Relaxed structures: Fd-3m LaRh2(111) on P63/mmc Mg(0001)

1 cell of LaRh2(111) on 3 of Mg(0001), with [1-10] along [1-100]; the film is strained by +0.9% and +0.9% in the plane and −0.7% along its normal. The learned potential PET-MAD placed the film on the substrate, for up to three pairs of terminations. DFT then relaxed up to 6 Å on each side of the interface, with the rest of the substrate held and the rest of the film rigid, and the same atoms of each slab alone.

The interface (6 La, 15 Mg and 12 Rh atoms), relaxed in r2SCAN+rVV10:
33
Lattice="0 5.4417 0 -4.7126 -2.7208 0 0 0 38.4" pbc="T T F"
Mg -3.142 -1.814 6.715
Mg -1.571 0.907 6.715
Mg 0 3.628 6.715
Mg -4.711 -0.908 9.331
Mg -3.14 1.813 9.331
Mg -1.57 4.534 9.331
Mg -3.142 -1.814 11.928
Mg -1.571 0.907 11.928
Mg 0 3.628 11.928
Mg -4.707 -0.881 14.441
Mg -3.151 1.818 14.575
Mg -1.549 4.537 14.568
Mg -3.241 -1.642 17.09
Mg -1.382 1.056 17.078
Rh -4.683 -1.646 19.331
Mg -3.244 1.05 19.255
La -1.591 3.771 19.973
Rh -3.934 -0.31 21.544
Rh -1.576 1.053 21.53
Rh -3.936 2.42 21.535
La -1.571 3.788 23.235
Rh -3.15 1.06 23.716
La -0.007 1.066 24.273
Rh -2.355 -0.286 25.909
Rh -2.36 2.433 25.906
Rh -0.003 3.794 25.91
La -0.008 1.074 27.546
Rh -1.577 3.791 28.154
La -3.151 1.073 28.503
Rh -3.166 -1.649 30.259
Rh -0.768 -0.269 30.255
Rh -0.774 2.409 30.255
La -3.141 1.082 31.686

The strained slab of Fd-3m LaRh2(111) alone (6 La and 12 Rh atoms), relaxed in r2SCAN+rVV10:
18
Lattice="0 5.4417 0 -4.7126 -2.7208 0 0 0 25.6" pbc="T T F"
Rh -4.711 -1.668 6.682
La -1.563 3.78 7.009
Rh -3.916 -0.293 8.748
Rh -1.569 1.075 8.743
Rh -3.901 2.423 8.741
La -1.557 3.791 10.396
Rh -3.135 1.06 10.908
La -4.701 -1.655 11.447
Rh -2.341 -0.289 13.108
Rh -4.701 1.069 13.109
Rh -2.346 2.43 13.106
La -4.707 -1.651 14.746
Rh -1.563 3.788 15.354
La -3.137 1.07 15.702
Rh -3.152 -1.652 17.458
Rh -0.754 -0.273 17.454
Rh -0.76 2.405 17.454
La -3.127 1.079 18.885

The interface (6 La, 15 Mg and 12 Rh atoms), relaxed in r2SCAN+rVV10:
33
Lattice="0 5.4417 0 -4.7126 -2.7208 0 0 0 38.4" pbc="T T F"
Mg -3.142 -1.814 6.684
Mg -1.571 0.907 6.684
Mg 0 3.628 6.684
Mg -4.711 -0.908 9.3
Mg -3.14 1.813 9.3
Mg -1.57 4.534 9.3
Mg -3.142 -1.814 11.898
Mg -1.571 0.907 11.898
Mg 0 3.628 11.898
Mg -0.016 1.768 14.374
Mg -3.104 1.861 14.403
Mg -1.594 -0.886 14.896
Mg -4.036 0.491 16.811
Mg -2.47 3.269 18.474
Mg -0.891 0.565 18.556
La -4.037 0.556 19.894
Rh -4.038 -2.175 21.023
Rh -1.682 -0.81 20.979
Rh -1.679 1.908 21.025
La -4.033 0.543 22.917
Rh -0.905 0.522 23.177
La -2.47 3.25 23.76
Rh -2.473 0.525 25.401
Rh -0.117 1.886 25.397
Rh -0.113 4.608 25.4
La -2.477 3.244 27.07
Rh -4.048 0.52 27.586
La -0.908 0.523 28.168
Rh -3.268 -0.821 29.776
Rh -3.272 1.867 29.776
Rh -0.886 3.234 29.776
La -0.909 0.524 31.552
Rh -2.474 3.243 31.797

The strained slab of Fd-3m LaRh2(111) alone (6 La and 12 Rh atoms), relaxed in r2SCAN+rVV10:
18
Lattice="0 5.4417 0 -4.7126 -2.7208 0 0 0 25.6" pbc="T T F"
La -4.585 0.745 6.722
Rh -4.112 -2.117 8.111
Rh -1.785 -0.786 8.155
Rh -1.814 1.927 8.217
La -4.032 0.547 9.877
Rh -0.89 0.536 10.298
La -2.464 3.256 10.882
Rh -2.457 0.541 12.492
Rh -0.102 1.902 12.488
Rh -0.097 4.624 12.491
La -2.461 3.26 14.161
Rh -4.032 0.536 14.677
La -0.892 0.539 15.259
Rh -3.252 -0.805 16.866
Rh -3.256 1.883 16.867
Rh -0.871 3.25 16.867
La -0.893 0.54 18.643
Rh -2.458 3.259 18.888
